Relaxed crystal structures

SnBr2 (Pnma), relaxed in r2SCAN+rVV10:
{"group": "Pnma", "cell": {"a": 16.057, "b": 4.247, "c": 6.036}, "sites": [["Sn", "4c", 0.1216, 0.25, 0.0147], ["Br", "4c", -0.182, 0.25, 0.2699], ["Br", "4c", -0.0165, 0.25, -0.2553]]}

SrBr2 (Pnma), relaxed in r2SCAN+rVV10:
{"group": "Pnma", "cell": {"a": 15.239, "b": 4.558, "c": 6.429}, "sites": [["Sr", "4c", 0.1281, 0.25, 0.0068], ["Br", "4c", -0.201, 0.25, 0.2541], ["Br", "4c", -0.0419, 0.25, -0.2464]]}

SnBr2 (Pnma), relaxed in r2SCAN+rVV10:
{"group": "Pnma", "cell": {"a": 11.519, "b": 4.243, "c": 8.077}, "sites": [["Sn", "4c", 0.858, 0.25, 0.1475], ["Br", "4c", 0.1, 0.25, 0.133], ["Br", "4c", 0.6123, 0.25, 0.8811]]}

SnBr2 (P21/m), relaxed in r2SCAN+rVV10:
{"group": "P2_1/m", "cell": {"a": 8.117, "b": 4.246, "c": 5.973, "beta": 91.45}, "sites": [["Sn", "2e", 0.2589, 0.25, -0.0302], ["Br", "2e", 0.5283, 0.25, 0.2579], ["Br", "2e", -0.1361, 0.25, -0.2526]]}

SnBr2 (Pnma), relaxed in r2SCAN+rVV10:
{"group": "Pnma", "cell": {"a": 6.703, "b": 4.151, "c": 14.235}, "sites": [["Sn", "4c", -0.0212, 0.25, 0.1373], ["Br", "4c", -0.2291, 0.25, -0.0301], ["Br", "4c", 0.3028, 0.25, -0.1876]]}

SnICl (Pnma), relaxed in r2SCAN+rVV10:
{"group": "Pnma", "cell": {"a": 8.429, "b": 4.407, "c": 11.279}, "sites": [["Sn", "4c", 0.2804, 0.25, -0.0339], ["Cl", "4c", 0.5082, 0.25, 0.121], ["I", "4c", -0.1402, 0.25, -0.1248]]}
